Relaxed point defects in Sr3GeO (Pnma)

Each is one defect in a periodic cell, named by the atoms that it adds and removes. Nearby atoms may have rearranged, and its site needn't be the most stable one. Unless it was free, the lattice is the bulk crystal's, which may come from another functional.

O in place of one Ge atom (Ge11O13Sr36, charge +2), relaxed in r2SCAN+rVV10:
60
Lattice="7.1094 0 -7.1092 0 10.0599 -7.1092 7.1094 10.0599 7.1092" pbc="T T T"
Sr 5.473 9.845 -12.171
Ge 7.227 7.512 -10.743
Sr 8.728 10.494 -9.114
Sr 8.711 14.66 -9.1
Sr 5.073 10.68 -8.503
Sr 6.985 7.629 -7.57
O 7.076 5.04 -7.118
Ge 3.679 7.677 -7.074
O 7.123 10.083 -7.132
O 7.115 15.068 -7.125
Ge 10.789 17.604 -7.1
Ge 10.6 12.548 -7.021
Sr 6.896 2.519 -6.843
O 4.782 12.567 -6.843
Sr 7.235 12.575 -6.531
Sr 1.966 5.413 -5.577
Sr 9.121 9.734 -5.577
Sr 9.108 15.44 -5.563
Sr 8.905 5.462 -5.436
Sr 1.801 9.595 -5.394
Sr 12.606 15.291 -5.158
Sr 5.502 5.292 -5.052
Sr 5.569 9.681 -5.125
Sr 3.817 12.581 -4.497
Sr 3.399 2.526 -4.087
Sr 10.666 12.572 -3.846
O 3.556 14.991 -3.68
Ge 6.92 2.518 -3.627
Ge 7.273 7.545 -3.623
O 10.657 10.023 -3.566
O 3.568 10.123 -3.65
Ge 7.25 17.634 -3.579
O 3.523 0.073 -3.482
O 3.52 5.002 -3.491
O 10.658 15.121 -3.545
Ge 6.991 12.571 -3.439
Sr 10.625 7.499 -3.161
Sr 10.729 17.651 -3.153
Sr 3.604 7.53 -3.082
Sr 1.451 4.971 -2.062
Sr 8.675 10.285 -2
Sr 8.638 14.894 -2.019
Sr 12.195 10.279 -1.595
Sr 5.143 10.472 -1.647
Sr 5.106 14.673 -1.636
Sr 12.177 14.877 -1.562
Sr 5.061 4.43 -1.384
Sr 7.009 7.501 -0.5
Sr 6.884 17.573 -0.365
Ge 10.545 12.59 -0.083
O 7.098 10.038 -0.032
O 14.193 10.07 0.016
O 7.098 15.086 -0.015
Ge 3.674 7.407 0.051
Sr 7.216 12.57 0.359
Sr 9.035 9.684 1.552
Sr 5.491 9.786 1.92
Sr 5.591 5.422 1.98
Ge 7.084 12.568 3.669
Sr 8.585 10.101 5.08

O in place of one Ge atom (Ge11O13Sr36, charge +1, atomic moments summing to 0.2 μB), relaxed in r2SCAN+rVV10:
60
Lattice="7.1094 0 -7.1092 0 10.0599 -7.1092 7.1094 10.0599 7.1092" pbc="T T T"
Sr 5.475 9.843 -12.148
Ge 7.242 7.503 -10.758
Sr 8.704 10.49 -9.138
Sr 8.696 14.661 -9.127
Sr 5.041 10.736 -8.435
Sr 6.972 7.623 -7.591
O 7.056 5.044 -7.118
Ge 3.688 7.655 -7.054
O 7.132 10.076 -7.128
O 7.145 15.086 -7.125
Ge 10.782 17.615 -7.11
Ge 10.594 12.552 -7.035
Sr 6.978 2.513 -6.793
O 4.933 12.603 -6.761
Sr 7.321 12.58 -6.512
Sr 1.958 5.401 -5.578
Sr 9.128 9.71 -5.581
Sr 9.122 15.465 -5.559
Sr 8.933 5.458 -5.48
Sr 1.813 9.611 -5.436
Sr 12.607 15.293 -5.155
Sr 5.584 9.684 -5.115
Sr 5.501 5.284 -5.044
Sr 3.809 12.578 -4.564
Sr 3.404 2.524 -4.083
Sr 10.678 12.576 -3.867
O 3.557 10.118 -3.662
Ge 6.86 2.515 -3.571
Ge 7.285 7.54 -3.634
O 10.656 10.024 -3.569
Ge 7.248 17.629 -3.577
O 3.497 0.065 -3.49
O 3.5 5.001 -3.505
O 10.658 15.132 -3.54
Ge 6.994 12.566 -3.417
Sr 10.641 7.503 -3.173
Sr 3.57 7.517 -3.085
Sr 10.713 17.665 -3.117
Sr 1.442 4.887 -2.057
Sr 8.677 10.289 -2.003
Sr 8.639 14.885 -2.018
Sr 5.128 10.474 -1.655
Sr 12.189 10.307 -1.58
Sr 5.1 14.656 -1.648
Sr 12.176 14.845 -1.552
Sr 5.048 4.407 -1.344
Sr 6.996 7.507 -0.511
Sr 6.879 17.578 -0.378
Ge 10.523 12.588 -0.077
Ge 3.692 7.42 0.049
O 7.092 10.039 -0.039
O 14.159 10.058 0.02
O 7.086 15.09 -0.025
Sr 7.21 12.573 0.35
Sr 9.032 9.681 1.555
Sr 5.501 9.791 1.928
Sr 5.609 5.392 1.977
O 3.558 4.933 3.412
Ge 6.996 12.564 3.605
Sr 8.571 10.178 5.082

O in place of one Sr atom (Ge12O13Sr35, charge -2), relaxed in r2SCAN+rVV10:
60
Lattice="7.1094 0 -7.1092 0 10.0599 -7.1092 7.1094 10.0599 7.1092" pbc="T T T"
Sr 5.553 10.139 -12.303
Ge 7.126 7.558 -10.735
Sr 8.681 10.305 -9.038
Sr 8.794 14.802 -9.011
Sr 5.063 10.555 -8.614
Sr 6.89 7.584 -7.561
O 7.041 5.227 -7.196
Ge 3.591 7.409 -7.079
O 7.028 10.113 -7.083
Ge 10.553 12.549 -7.142
Sr 7.239 12.618 -6.709
O 3.488 11.093 -6.589
Sr 8.837 5.26 -5.494
Sr 1.818 5.356 -5.474
Sr 1.838 9.637 -5.481
Sr 8.921 9.697 -5.432
Sr 8.975 15.484 -5.438
Sr 5.437 5.033 -5.348
Sr 5.339 9.753 -5.237
Sr 12.507 15.418 -5.23
Sr 3.423 12.49 -4.174
Sr 3.397 2.558 -3.975
Sr 10.616 12.575 -3.993
O 3.496 5.009 -3.591
O 10.615 4.981 -3.601
Ge 7.115 7.489 -3.593
O 10.64 15.084 -3.56
Ge 7.129 17.542 -3.65
Ge 7.037 2.527 -3.483
O 3.491 10.003 -3.533
O 10.624 10.059 -3.549
Ge 6.963 12.521 -3.542
O 3.485 0.112 -3.428
Sr 3.536 7.482 -3.178
Sr 10.637 7.529 -3.172
Sr 10.686 17.698 -3.101
Sr 1.539 4.756 -1.873
Sr 8.752 14.855 -1.898
Sr 5.317 4.77 -1.813
Sr 8.761 10.319 -1.85
Sr 5.141 10.348 -1.664
Sr 5.187 14.69 -1.748
Sr 1.664 0.661 -1.553
Sr 12.34 10.51 -1.573
Sr 12.324 14.621 -1.627
Sr 6.921 17.618 -0.482
Sr 7.044 7.561 -0.392
Ge 3.632 2.908 -0.124
O 7.134 5.063 -0.016
Ge 3.584 7.523 0.033
Ge 10.669 7.601 0.02
O 7.054 10.05 0.015
Ge 10.388 12.572 -0.024
O 7.025 15.082 -0.043
O 7.075 19.978 -0.018
Sr 7.085 12.569 0.354
Sr 5.362 5.284 1.807
Sr 8.941 9.767 1.784
Sr 5.421 9.779 1.932
Ge 6.986 12.564 3.509

Ge in place of one O atom (Ge13O11Sr36, charge -2), loosely relaxed in r2SCAN+rVV10:
60
Lattice="7.1094 0 -7.1092 0 10.0599 -7.1092 7.1094 10.0599 7.1092" pbc="T T T"
Sr 5.618 9.457 -11.916
Ge 7.379 7.354 -10.541
Ge 6.914 12.622 -10.353
Sr 8.644 10.329 -9.125
Sr 5.031 10.375 -8.575
Sr 7.062 7.546 -7.488
Ge 10.494 12.543 -7.192
Ge 10.706 17.494 -7.172
O 7.176 5.074 -7.051
Ge 3.884 7.382 -7.059
Ge 0.003 10.06 -7.11
O 7.09 10.069 -7.102
Sr 7.157 12.585 -6.761
Sr 7.333 2.676 -6.301
Sr 2.266 9.503 -5.571
Sr 9.11 9.819 -5.597
Sr 1.922 5.316 -5.542
Sr 9.153 5.408 -5.531
Sr 9.068 15.371 -5.537
Sr 5.532 5.42 -5.114
Sr 5.529 15.32 -5.143
Sr 12.637 15.462 -5.145
Sr 5.614 9.777 -5.047
Sr 3.77 2.52 -4.09
Sr 10.731 12.622 -4.059
Sr 3.587 12.543 -3.925
O 3.556 -0.002 -3.556
Ge 7.3 7.561 -3.575
O 10.61 10.094 -3.636
O 3.557 15.089 -3.555
O 10.649 15.112 -3.564
O 3.574 5.005 -3.55
O 3.611 10.024 -3.476
Ge 6.924 12.563 -3.536
Sr 10.634 7.575 -3.184
Sr 3.495 7.495 -3.056
Sr 10.455 17.596 -3.018
Sr 8.61 10.339 -2.06
Sr 1.586 4.657 -1.968
Sr 8.694 4.801 -1.969
Sr 8.694 14.704 -1.994
Sr 5.156 4.751 -1.577
Sr 5.068 14.715 -1.577
Sr 12.299 14.806 -1.57
Sr 5.112 10.301 -1.518
Sr 11.956 10.617 -1.542
Sr 6.895 17.442 -0.803
Sr 7.069 7.533 -0.355
Ge 10.339 12.74 -0.053
O 7.047 15.042 -0.059
O 7.111 5.029 -0.001
O 7.13 10.048 -0.01
Ge 3.518 2.626 0.061
Ge 3.73 7.578 0.081
Sr 7.159 12.571 0.378
Sr 9.192 9.749 1.458
Sr 5.576 9.795 2.014
Ge 7.308 7.502 3.241
Ge 6.844 12.767 3.433
Sr 8.604 10.663 4.803

Ge in place of one O atom (Ge13O11Sr36, charge -1, atomic moments summing to 0.5 μB), relaxed in r2SCAN+rVV10:
60
Lattice="7.1094 0 -7.1092 0 10.0599 -7.1092 7.1094 10.0599 7.1092" pbc="T T T"
Sr 5.61 9.469 -11.885
Ge 7.379 7.362 -10.558
Ge 6.92 12.608 -10.37
Sr 8.654 10.337 -9.099
Sr 5.021 10.377 -8.555
Sr 7.06 7.556 -7.502
Ge 10.485 12.54 -7.188
Ge 10.768 17.531 -7.16
O 7.156 5.098 -7.054
Ge 3.829 7.425 -7.056
O 7.088 10.068 -7.096
Sr 7.164 12.582 -6.758
Sr 7.303 2.727 -6.324
Sr 9.109 9.795 -5.588
Sr 1.927 5.314 -5.53
Sr 9.145 5.443 -5.528
Sr 2.22 9.533 -5.505
Sr 9.078 15.394 -5.545
Sr 5.515 5.449 -5.122
Sr 5.534 15.329 -5.139
Sr 12.635 15.445 -5.145
Sr 5.612 9.783 -5.046
Sr 3.787 2.528 -4.074
Sr 10.722 12.623 -4.07
Sr 3.585 12.552 -3.929
O 3.557 0 -3.555
Ge 7.293 7.561 -3.565
O 10.617 10.096 -3.631
O 10.647 15.112 -3.563
O 3.576 5.008 -3.548
O 3.606 10.023 -3.481
Ge 6.929 12.558 -3.547
Sr 10.639 7.567 -3.183
Sr 3.5 7.496 -3.042
Sr 10.435 17.592 -3.037
Sr 8.611 10.338 -2.066
Sr 1.588 4.675 -1.965
Sr 8.689 4.791 -1.972
Sr 8.708 14.671 -1.99
Sr 5.145 4.726 -1.565
Sr 12.004 10.587 -1.608
Sr 5.079 14.677 -1.584
Sr 12.296 14.805 -1.581
Sr 5.115 10.324 -1.524
Sr 6.923 17.393 -0.787
Sr 7.058 7.537 -0.354
Ge 10.393 12.694 -0.055
O 7.066 15.022 -0.058
Ge 0.002 0.001 0
Ge 3.456 2.589 0.05
O 7.112 5.03 -0.001
O 7.136 10.051 -0.015
Ge 3.737 7.579 0.076
Sr 7.162 12.562 0.389
Sr 9.201 9.743 1.444
Sr 5.568 9.783 1.987
Ge 7.302 7.512 3.26
Ge 6.843 12.758 3.446
O 3.557 5.03 3.553
Sr 8.613 10.651 4.774

Ge in place of one Sr atom (Ge13O12Sr35, charge -2), relaxed in r2SCAN+rVV10:
60
Lattice="7.1094 0 -7.1092 0 10.0599 -7.1092 7.1094 10.0599 7.1092" pbc="T T T"
O 7.126 10.04 -14.154
Ge 7.062 7.415 -10.765
O 3.631 10.043 -10.661
Sr 5.844 10.357 -8.989
Sr 8.804 14.855 -8.979
Ge 8.894 11.637 -8.923
Sr 1.998 10.237 -8.693
Sr 7.302 7.541 -7.584
O 7.118 5 -7.16
Ge 3.53 7.348 -7.12
O 7.099 15.097 -7.081
Ge 10.67 17.59 -7.133
Ge 10.538 12.77 -6.98
O 6.914 9.881 -6.913
Sr 7.041 2.458 -6.825
Sr 6.968 12.496 -6.597
Sr 9.042 9.95 -5.838
Sr 9.027 5.16 -5.484
Sr 1.908 5.16 -5.437
Sr 8.977 15.382 -5.433
Sr 12.354 19.748 -5.418
Sr 5.326 9.312 -5.329
Sr 12.516 15.276 -5.257
Sr 5.473 5.324 -5.202
Sr 1.621 10 -4.825
Sr 3.793 12.501 -4.054
Sr 3.66 2.466 -3.835
Sr 10.649 12.551 -3.796
Ge 7.153 2.696 -3.661
O 3.738 9.856 -3.742
Ge 7.243 7.414 -3.575
O 10.634 10.048 -3.612
O 3.585 15.075 -3.588
O 3.538 5.005 -3.534
O 10.66 15.085 -3.543
Ge 7.187 17.63 -3.507
Ge 7.045 12.664 -3.403
Sr 10.474 7.559 -3.32
Sr 10.722 17.616 -3.169
Sr 3.294 7.55 -3.079
Sr 8.657 10.26 -1.999
Sr 1.616 4.609 -1.941
Sr 8.769 14.898 -1.884
Sr 12.434 10.189 -1.778
Sr 4.799 10.359 -1.657
Sr 5.22 14.969 -1.69
Sr 5.218 4.831 -1.633
Sr 12.291 14.858 -1.636
Sr 7.06 7.574 -0.422
Sr 7.269 17.616 -0.21
Ge 3.549 2.553 -0.135
O 7.033 10.05 -0.028
Ge 10.63 12.485 -0.009
O 7.108 15.074 0.007
Ge 3.688 7.466 0.097
Sr 7.107 12.539 0.221
Sr 8.883 9.837 1.768
Sr 5.483 5.372 1.923
Sr 5.42 9.761 1.871
Ge 7.042 12.479 3.534

Ge in place of one Sr atom (Ge13O12Sr35, charge -4), relaxed in r2SCAN+rVV10:
60
Lattice="7.1094 0 -7.1092 0 10.0599 -7.1092 7.1094 10.0599 7.1092" pbc="T T T"
Sr 5.761 10.442 -12.27
Ge 7.164 7.64 -10.802
Sr 8.567 10.502 -9.309
Sr 4.996 10.205 -8.63
Sr 7.107 7.55 -7.572
O 7.097 5.216 -7.236
Ge 3.629 7.469 -7.155
Ge 10.571 12.557 -7.185
O 7.106 10.021 -7.102
Ge 10.742 17.569 -7.138
Sr 6.985 12.567 -6.794
Sr 2.039 10.027 -5.754
Sr 9.165 5.157 -5.694
Sr 2.005 5.228 -5.56
Sr 9.093 9.851 -5.646
Sr 9.119 15.281 -5.631
Sr 5.792 4.759 -5.159
Sr 5.559 9.59 -5.154
Sr 12.698 15.295 -5.096
Ge 8.027 2.549 -4.596
Sr 3.896 12.556 -3.997
Sr 10.7 12.572 -3.959
Sr 3.361 2.506 -3.783
Ge 7.287 7.455 -3.641
O 3.658 9.988 -3.624
O 10.668 10.07 -3.586
Ge 7.126 12.614 -3.553
O 3.678 15.129 -3.602
O 10.699 15.075 -3.586
Ge 7.271 17.614 -3.588
O 3.363 5 -3.508
Sr 10.754 17.654 -3.359
Sr 3.325 7.493 -3.311
Sr 10.551 7.533 -3.235
Ge 6.271 2.53 -2.793
Sr 8.605 4.569 -2.186
Sr 8.697 10.337 -2.034
Sr 8.717 14.96 -2.002
Sr 1.453 4.463 -1.866
Sr 5.062 10.184 -1.592
Sr 5.09 14.892 -1.582
Sr 4.994 4.94 -1.538
Sr 12.273 10.434 -1.525
Sr 12.238 14.742 -1.487
Sr 7.199 7.51 -0.458
Sr 6.976 17.617 -0.225
Ge 3.593 2.537 -0.08
O 7.111 10.023 -0.069
O 7.084 19.96 -0.121
O 7.128 5.074 0.009
Ge 3.727 7.606 0.008
Ge 10.412 12.559 0.006
O 7.082 15.065 -0.02
Sr 7.094 12.553 0.21
Sr 9.133 9.793 1.52
Sr 5.596 5.399 1.957
Sr 5.55 9.762 1.96
Ge 6.913 12.523 3.419
O 10.552 10.059 3.531
Sr 8.564 10.31 5.105

Ge in place of one Sr atom (Ge13O12Sr35, charge -1, atomic moments summing to 0.5 μB), relaxed in r2SCAN+rVV10:
60
Lattice="7.1094 0 -7.1092 0 10.0599 -7.1092 7.1094 10.0599 7.1092" pbc="T T T"
O 7.12 10.049 -14.161
Ge 7.063 7.421 -10.762
O 3.629 10.05 -10.661
Sr 5.725 10.284 -8.988
Sr 8.791 14.848 -8.976
Ge 8.864 11.502 -8.903
Sr 1.955 10.285 -8.733
Sr 7.318 7.569 -7.598
O 7.117 5.013 -7.142
Ge 3.528 7.409 -7.113
Ge 10.501 12.693 -7.107
O 7.095 15.085 -7.083
Ge 10.669 17.574 -7.129
O 6.929 9.934 -6.933
Sr 7.032 2.475 -6.774
Sr 6.93 12.504 -6.604
Sr 9.034 9.896 -5.765
Sr 9.032 5.178 -5.478
Sr 1.909 5.199 -5.433
Sr 8.969 15.363 -5.431
Sr 12.363 19.709 -5.412
Sr 5.329 9.388 -5.321
Sr 12.529 15.324 -5.253
Sr 5.462 5.388 -5.208
Sr 1.641 9.934 -4.939
Sr 3.78 12.51 -4.031
Sr 3.681 2.484 -3.868
Sr 10.682 12.55 -3.869
O 3.721 9.941 -3.719
Ge 7.19 2.621 -3.572
Ge 7.24 7.455 -3.569
O 10.641 10.052 -3.618
O 3.578 15.073 -3.571
O 10.66 15.067 -3.558
O 3.547 5.025 -3.532
Ge 7.202 17.619 -3.523
Ge 7.039 12.648 -3.432
Sr 10.485 7.555 -3.282
Sr 10.665 17.604 -3.165
Sr 3.273 7.595 -3.052
Sr 8.694 10.29 -1.982
Sr 1.616 4.609 -1.933
Sr 8.779 14.845 -1.879
Sr 12.426 10.211 -1.773
Sr 4.928 10.296 -1.656
Sr 5.226 14.962 -1.689
Sr 5.198 4.852 -1.621
Sr 12.299 14.872 -1.638
Sr 7.098 7.564 -0.414
Sr 7.262 17.615 -0.273
Ge 3.541 2.547 -0.108
O 7.045 10.05 -0.029
Ge 10.643 12.497 -0.013
O 7.105 15.069 0.005
Ge 3.692 7.462 0.106
Sr 7.122 12.543 0.264
Sr 8.899 9.839 1.757
Sr 5.48 5.378 1.929
Sr 5.434 9.717 1.88
Ge 7.03 12.486 3.536

Ge in place of one Sr atom (Ge13O12Sr35, charge -3, atomic moments summing to 0.4 μB), relaxed in r2SCAN+rVV10:
60
Lattice="7.1094 0 -7.1092 0 10.0599 -7.1092 7.1094 10.0599 7.1092" pbc="T T T"
Sr 5.718 10.307 -12.249
Ge 7.17 7.65 -10.802
Sr 8.585 10.451 -9.296
Sr 4.99 10.178 -8.632
Sr 7.093 7.54 -7.583
O 7.104 5.195 -7.205
Ge 10.541 12.555 -7.216
Ge 3.645 7.462 -7.145
O 7.101 10.023 -7.122
Ge 10.744 17.572 -7.128
Sr 6.992 12.562 -6.825
Sr 9.175 5.228 -5.68
Sr 2.043 9.957 -5.732
Sr 1.988 5.251 -5.553
Sr 9.089 9.84 -5.635
Sr 9.113 15.276 -5.627
Sr 5.762 4.869 -5.137
Sr 5.567 9.589 -5.15
Sr 12.695 15.311 -5.095
Ge 8.08 2.562 -4.501
Sr 3.911 12.558 -4.023
Sr 10.697 12.575 -3.98
Sr 3.35 2.509 -3.831
Ge 7.301 7.451 -3.643
O 3.653 9.986 -3.626
O 10.676 10.079 -3.585
Ge 7.122 12.602 -3.583
O 3.676 15.133 -3.605
O 10.697 15.073 -3.585
Ge 7.266 17.616 -3.587
O 3.382 5.004 -3.514
Sr 3.332 7.491 -3.295
Sr 10.713 17.633 -3.34
Sr 10.594 7.553 -3.22
Ge 6.266 2.52 -2.869
Sr 8.619 4.633 -2.17
Sr 8.704 10.339 -2.034
Sr 8.712 14.938 -2.003
Sr 1.455 4.466 -1.865
Sr 5.076 10.198 -1.599
Sr 5.097 14.88 -1.582
Sr 4.981 4.939 -1.533
Sr 12.286 10.467 -1.522
Sr 12.241 14.723 -1.481
Sr 7.176 7.523 -0.458
Sr 6.964 17.618 -0.267
Ge 3.554 2.521 -0.098
O 7.111 10.03 -0.07
O 7.09 19.978 -0.086
O 7.124 5.065 -0.02
Ge 3.727 7.609 -0.003
Ge 10.411 12.559 0.006
O 7.082 15.07 -0.021
Sr 7.098 12.557 0.222
Sr 9.115 9.78 1.529
Sr 5.608 5.396 1.962
Sr 5.55 9.768 1.96
Ge 6.919 12.532 3.422
O 10.568 10.054 3.529
Sr 8.571 10.33 5.117

Sr in place of one O atom (Ge12O11Sr37, charge +2, atomic moments summing to 0.8 μB), loosely relaxed in r2SCAN+rVV10:
60
Lattice="7.1094 0 -7.1092 0 10.0599 -7.1092 7.1094 10.0599 7.1092" pbc="T T T"
Sr 5.544 9.659 -11.756
Ge 7.451 7.52 -10.735
Sr 8.638 10.367 -9.116
Sr 4.977 10.382 -8.464
Sr 7.006 7.579 -7.614
Ge 10.448 12.578 -7.242
O 7.094 5.165 -7.052
Ge 3.79 7.443 -7.122
O 7.087 10.063 -7.101
O 7.106 15.087 -7.104
Ge 11.19 17.762 -7.061
Sr 7.265 12.576 -6.717
Sr 7.095 2.905 -6.3
Sr 9.178 15.52 -5.664
Sr 2.015 5.332 -5.55
Sr 9.12 9.71 -5.608
Sr 9.135 5.503 -5.538
Sr 2.387 9.481 -5.378
Sr 5.612 15.373 -5.055
Sr 12.701 15.466 -5.13
Sr 5.501 5.552 -5.049
Sr 5.7 9.792 -4.994
Sr 10.641 12.632 -4.187
Sr 3.721 2.57 -4.026
Sr 3.55 12.567 -4
Ge 7.401 17.61 -3.832
O 3.555 0.001 -3.557
O 10.659 5.027 -3.555
O 10.565 10.104 -3.642
Ge 6.872 12.56 -3.579
O 10.66 15.096 -3.628
O 3.555 5.022 -3.481
Ge 7.348 7.563 -3.536
O 3.654 10.014 -3.465
Ge 6.823 2.513 -3.281
Sr 10.684 7.549 -3.124
Sr 10.502 17.551 -3.094
Sr 3.572 7.485 -2.921
Sr 8.517 10.348 -2.117
Sr 8.712 14.562 -2.062
Sr 1.517 4.663 -1.974
Sr 8.596 4.752 -2.045
Sr 11.833 10.641 -1.729
Sr 5.094 14.618 -1.587
Sr 12.206 14.787 -1.563
Sr 5.046 4.601 -1.451
Sr 5.099 10.418 -1.502
Sr 7.121 17.216 -0.813
Sr 6.953 7.536 -0.393
Ge 3.026 2.359 -0.054
O 7.122 14.957 -0.056
Sr 0.004 0.002 -0.001
O 7.131 10.053 -0.011
Ge 10.433 12.679 0.007
Ge 3.771 7.547 0.127
Sr 7.217 12.538 0.493
Sr 9.244 9.743 1.351
Sr 5.578 9.751 2.004
Ge 6.768 12.601 3.618
Sr 8.677 10.463 4.641

Sr in place of one O atom (Ge12O11Sr37, charge +4), relaxed in r2SCAN+rVV10:
60
Lattice="7.1094 0 -7.1092 0 10.0599 -7.1092 7.1094 10.0599 7.1092" pbc="T T T"
Sr 5.502 9.545 -11.775
Ge 7.493 7.485 -10.793
Ge 7.026 12.435 -10.722
Sr 8.68 10.374 -9.052
Sr 4.946 10.349 -8.445
Sr 6.985 7.616 -7.672
Ge 10.431 12.606 -7.212
O 7.046 5.24 -7.124
Ge 3.608 7.531 -7.111
Sr 0.047 10.06 -7.125
O 7.061 10.073 -7.104
Ge 11.174 17.707 -7.008
Sr 7.254 12.577 -6.663
Sr 7.012 2.962 -6.642
Sr 9.17 15.508 -5.68
Sr 9.106 5.471 -5.555
Sr 9.107 9.642 -5.615
Sr 2.07 5.247 -5.479
Sr 2.336 9.633 -5.26
Sr 5.517 5.585 -5.104
Sr 12.656 15.384 -5.079
Sr 5.705 9.795 -4.976
Sr 5.623 15.44 -5.022
Sr 10.576 12.609 -4.157
Sr 3.896 2.553 -4.022
Sr 3.561 12.613 -4.025
O 10.535 10.082 -3.671
Ge 6.896 12.582 -3.564
O 10.582 15.117 -3.615
O 3.634 5.005 -3.495
Ge 7.324 7.542 -3.549
O 3.688 10.036 -3.432
Sr 10.659 7.507 -3.09
Sr 10.33 17.574 -3.1
Sr 3.643 7.509 -2.94
Sr 8.598 4.687 -2.083
Sr 8.515 10.335 -2.135
Sr 1.56 4.732 -2.029
Sr 8.698 14.541 -2.006
Sr 11.892 10.476 -1.835
Sr 5.108 14.646 -1.559
Sr 12.144 14.879 -1.632
Sr 5.114 10.48 -1.494
Sr 5.045 4.605 -1.429
Sr 7.19 17.157 -0.468
Sr 6.966 7.542 -0.447
Ge 3.027 2.397 -0.107
O 7.107 5.03 0
O 7.158 10.046 -0.009
Ge 10.604 12.595 -0.005
O 7.166 14.881 0.014
Ge 3.789 7.51 0.109
Sr 7.237 12.504 0.56
Sr 9.276 9.769 1.321
Sr 5.538 9.751 1.944
O 10.67 10.062 3.542
O 3.553 5.029 3.551
Ge 7.196 7.696 3.618
Ge 6.719 12.64 3.681
Sr 8.723 10.59 4.622

Sr in place of one O atom (Ge12O11Sr37, charge -2), relaxed in r2SCAN+rVV10:
60
Lattice="7.1094 0 -7.1092 0 10.0599 -7.1092 7.1094 10.0599 7.1092" pbc="T T T"
Sr 5.653 9.438 -11.758
Ge 7.457 7.361 -10.424
Ge 6.802 12.588 -10.238
Sr 8.577 10.291 -9.117
Sr 4.92 10.349 -8.464
Sr 7.047 7.531 -7.41
Ge 10.425 12.549 -7.289
O 7.076 10.061 -7.051
Ge 11.153 17.759 -7.135
O 7.127 5.07 -6.968
Ge 3.89 7.338 -7.03
Sr 7.243 12.57 -6.745
Sr 7.095 2.785 -6.148
Sr 9.21 15.553 -5.694
Sr 9.136 9.764 -5.584
Sr 1.943 5.296 -5.542
Sr 9.161 5.464 -5.521
Sr 2.284 9.308 -5.456
Sr 12.727 15.586 -5.18
Sr 5.614 15.338 -5.08
Sr 5.503 5.493 -4.99
Sr 5.627 9.755 -5.005
Sr 10.751 12.697 -4.219
Sr 3.792 2.495 -4.1
Sr 3.486 12.507 -3.962
O 10.669 15.155 -3.668
O 10.634 10.17 -3.641
Ge 6.85 12.543 -3.571
Ge 7.37 7.578 -3.54
O 3.586 9.953 -3.473
O 3.549 4.969 -3.447
Sr 10.729 7.617 -3.147
Sr 10.429 17.628 -3.013
Sr 3.474 7.428 -2.892
Sr 8.594 10.357 -2.106
Sr 8.72 14.631 -2.118
Sr 8.607 4.784 -2.035
Sr 1.49 4.531 -1.934
Sr 11.936 10.811 -1.658
Sr 5.053 14.66 -1.588
Sr 12.274 14.826 -1.573
Sr 5.081 10.352 -1.529
Sr 5.009 4.568 -1.422
Sr 7.125 17.337 -0.961
Sr 6.979 7.555 -0.37
O 7.142 10.062 -0.062
Ge 10.329 12.782 -0.081
O 7.09 15.05 -0.147
Sr 0.001 0.002 -0.001
Ge 3.067 2.362 0.024
O 7.109 5.032 -0.003
Ge 3.796 7.57 0.179
Sr 7.171 12.591 0.3
Sr 9.297 9.769 1.349
Sr 5.644 9.831 2.005
Ge 7.418 7.53 3.126
Ge 6.764 12.76 3.313
O 3.556 5.032 3.552
O 10.663 10.061 3.552
Sr 8.566 10.685 4.645

Sr in place of one O atom (Ge12O11Sr37, charge +3, atomic moments summing to 0.3 μB), relaxed in r2SCAN+rVV10:
60
Lattice="7.1094 0 -7.1092 0 10.0599 -7.1092 7.1094 10.0599 7.1092" pbc="T T T"
Ge 7.097 12.511 -10.694
Ge 7.074 7.571 -10.628
O 3.479 10.043 -10.493
Sr 8.646 14.769 -9.073
Sr 5.668 10.384 -8.988
Sr 9.057 10.287 -8.651
Sr 2.754 9.735 -7.967
Sr 6.992 7.528 -7.432
O 7.115 5.019 -7.074
O 7.133 10.071 -7.057
Ge 10.547 12.592 -7.115
Ge 10.811 17.578 -7.078
Sr 7.231 2.607 -6.772
Ge 3.771 7.302 -6.819
Sr 7.13 12.587 -6.653
Sr 9.092 5.377 -5.511
Sr 9.026 15.404 -5.541
Sr 1.923 5.24 -5.446
Sr 8.891 9.686 -5.331
Sr 5.391 9.792 -5.208
Sr 12.318 19.786 -5.166
Sr 5.576 5.235 -5.059
Sr 12.536 15.423 -5.137
Sr 1.631 9.793 -4.863
Sr 3.534 12.602 -3.969
Sr 10.608 12.626 -4.016
Sr 3.729 2.547 -3.843
Ge 7.187 7.547 -3.58
O 3.554 4.991 -3.478
O 10.637 5.042 -3.535
O 3.557 10.055 -3.464
O 10.576 10.078 -3.542
Ge 6.92 12.616 -3.54
O 10.531 15.11 -3.529
Sr 3.631 7.505 -3.179
Sr 10.569 7.532 -3.094
Sr 10.555 17.524 -3.145
Sr 1.516 4.859 -1.983
Sr 8.631 10.431 -1.994
Sr 8.638 14.724 -1.936
Sr 12.077 10.407 -1.689
Sr 5.27 10.452 -1.704
Sr 5.083 14.727 -1.56
Sr 5.068 4.755 -1.47
Sr 12.135 14.808 -1.498
Sr 6.95 7.536 -0.469
Sr 6.981 17.472 -0.401
Ge 3.447 2.476 -0.048
O 7.066 5.043 0.024
Ge 3.615 7.571 0.033
O 7.08 10.046 -0.03
O 7.068 15.072 0.009
Ge 10.49 12.483 0.086
Sr 7.103 12.58 0.488
Sr 9.058 9.637 1.327
Sr 5.275 9.756 1.78
Sr 5.529 5.371 2.044
Ge 7.208 7.709 3.566
Ge 6.645 12.97 3.555
Sr 8.169 10.657 4.166
